Relaxed structures from a DFT study of the aqueous cleavage of the Si-O bond of Si(OSiH3)3-OH (a cluster model of SiO2) by H3PO4; 3 further explicit waters

They can include metastable forms and fragments. Learned potentials proposed many of the starting structures.

The reactants' complex (19 H, 11 O, 1 P and 4 Si atoms, singlet), relaxed in B3LYP-D4 in a continuum of water:
35
pbc="F F F"
Si 1.249 -3.925 -0.748
O 0.826 -2.695 0.265
Si 0.633 -1.119 0.572
O 1.14 -0.767 2.064
Si 0.889 -0.764 3.694
O -0.959 -0.742 0.484
Si -2.338 -1.293 -0.266
O 1.484 -0.295 -0.543
O -1.717 2.864 -0.615
P -0.603 2.426 -1.611
O -1.145 1.19 -2.388
O -0.584 3.56 -2.72
O 0.733 2.208 -0.975
O 1.068 2.735 1.726
O 0.537 -0.586 -3.151
O -1.501 1.835 1.703
H 1.776 -5.037 0.075
H 0.05 -4.372 -1.494
H 2.286 -3.458 -1.698
H -0.565 -0.717 3.977
H 1.555 0.432 4.255
H 1.476 -1.992 4.279
H -2.901 -2.409 0.531
H -2.017 -1.769 -1.629
H -3.295 -0.168 -0.307
H 1.272 0.672 -0.669
H -1.668 2.444 0.335
H -0.46 0.515 -2.747
H -0.269 4.43 -2.418
H 1.749 2.134 2.064
H 1.06 2.589 0.753
H 1.149 -0.304 -3.848
H 1.075 -0.637 -2.331
H -1.412 0.888 1.483
H -0.574 2.126 1.898

The products' complex (19 H, 11 O, 1 P and 4 Si atoms, singlet), relaxed in B3LYP-D4 in a continuum of water:
35
pbc="F F F"
Si 0.122 1.582 3.809
O 0.548 0.396 2.737
Si 0.495 -0.074 1.198
O 1.961 -0.054 0.53
Si 3.506 0.525 0.556
O -0.135 -1.549 1.074
Si 0.183 -3.089 0.558
O 1.799 1.892 -2.809
O -0.475 1.013 0.429
P -1.126 1.179 -1.006
O -0.422 2.386 -1.684
O -2.562 1.715 -0.747
O -1.043 -0.106 -1.761
O -2.825 -2.038 -0.913
O 1.435 -0.788 -2.751
O -4.083 -0.011 0.358
H 0.632 1.179 5.137
H 0.734 2.866 3.393
H -1.353 1.715 3.842
H 4.385 -0.509 -0.032
H 3.905 0.809 1.954
H 3.575 1.766 -0.25
H 0.253 -3.125 -0.919
H 1.48 -3.529 1.126
H -0.906 -3.96 1.049
H 2.549 2.179 -2.265
H 1.927 -1.246 -2.053
H 0.5 2.2 -2.127
H 1.821 0.897 -2.801
H -3.748 -0.838 -0.084
H -2.152 -1.428 -1.296
H 0.532 -0.657 -2.377
H -5.013 0.071 0.096
H -3.288 -2.418 -1.675
H -3.212 1.05 -0.294

An intermediate (19 H, 11 O, 1 P and 4 Si atoms, singlet), relaxed in B3LYP-D4 in a continuum of water:
35
pbc="F F F"
Si -0.087 1.125 3.878
O 0.629 0.558 2.524
Si 0.036 0.047 0.989
O -1.524 -0.124 1.505
Si -2.969 -0.598 0.871
O 0.436 1.483 0.222
Si 1.651 2.55 0.596
O 1.109 -1.244 0.925
O -0.808 -1.713 -2.955
P -0.376 -0.43 -2.189
O -0.576 -0.603 -0.702
O 1.116 -0.095 -2.532
O -1.243 0.69 -2.807
O 0.852 -3.633 -2.592
O -1.632 2.637 -1.233
O 2.526 -1.877 -1.269
H 0.977 1.645 4.774
H -0.826 0.058 4.603
H -1.035 2.232 3.586
H -3.96 -0.478 1.968
H -2.931 -2.008 0.415
H -3.39 0.278 -0.247
H 1.302 3.383 1.77
H 1.803 3.427 -0.588
H 2.919 1.828 0.847
H 2.11 -1.701 -0.383
H -0.187 -2.526 -2.821
H 1.641 -1.294 1.734
H -2.491 2.569 -0.784
H 0.514 -4.319 -1.995
H 1.559 -3.167 -2.086
H -1.453 1.504 -2.197
H -0.965 2.354 -0.568
H 1.784 -0.73 -2.108
H 3.487 -1.829 -1.149

An intermediate (19 H, 11 O, 1 P and 4 Si atoms, singlet), relaxed in B3LYP-D4 in a continuum of water:
35
pbc="F F F"
Si 1.232 -3.334 -1.66
O 1.282 -1.713 -1.333
Si 0.56 -0.751 -0.219
O 1.384 -0.114 1.042
Si 2.683 0.815 1.449
O -0.17 -2.011 0.7
Si 0.248 -2.598 2.188
O 1.355 0.737 -1.297
O -2.327 0.417 1.34
P -2.371 -0.116 -0.129
O -2.745 -1.645 -0.002
O -3.31 0.587 -1.033
O -0.899 -0.05 -0.672
O 0.019 2.944 -0.882
O -1.044 2.607 1.623
O -2.276 2.818 -2.261
H -0.151 -3.757 -1.98
H 2.106 -3.555 -2.835
H 1.74 -4.12 -0.511
H 3.881 0.396 0.684
H 2.4 2.246 1.194
H 2.919 0.61 2.896
H -0.096 -1.637 3.263
H -0.531 -3.844 2.388
H 1.695 -2.911 2.253
H 1.415 0.545 -2.246
H -1.818 1.304 1.479
H -1.951 -2.147 0.311
H 0.874 1.621 -1.199
H -0.805 2.948 -1.447
H 0.478 3.779 -1.063
H -0.593 2.776 0.758
H -0.334 2.527 2.279
H -2.156 2.617 -3.202
H -2.693 2.011 -1.875
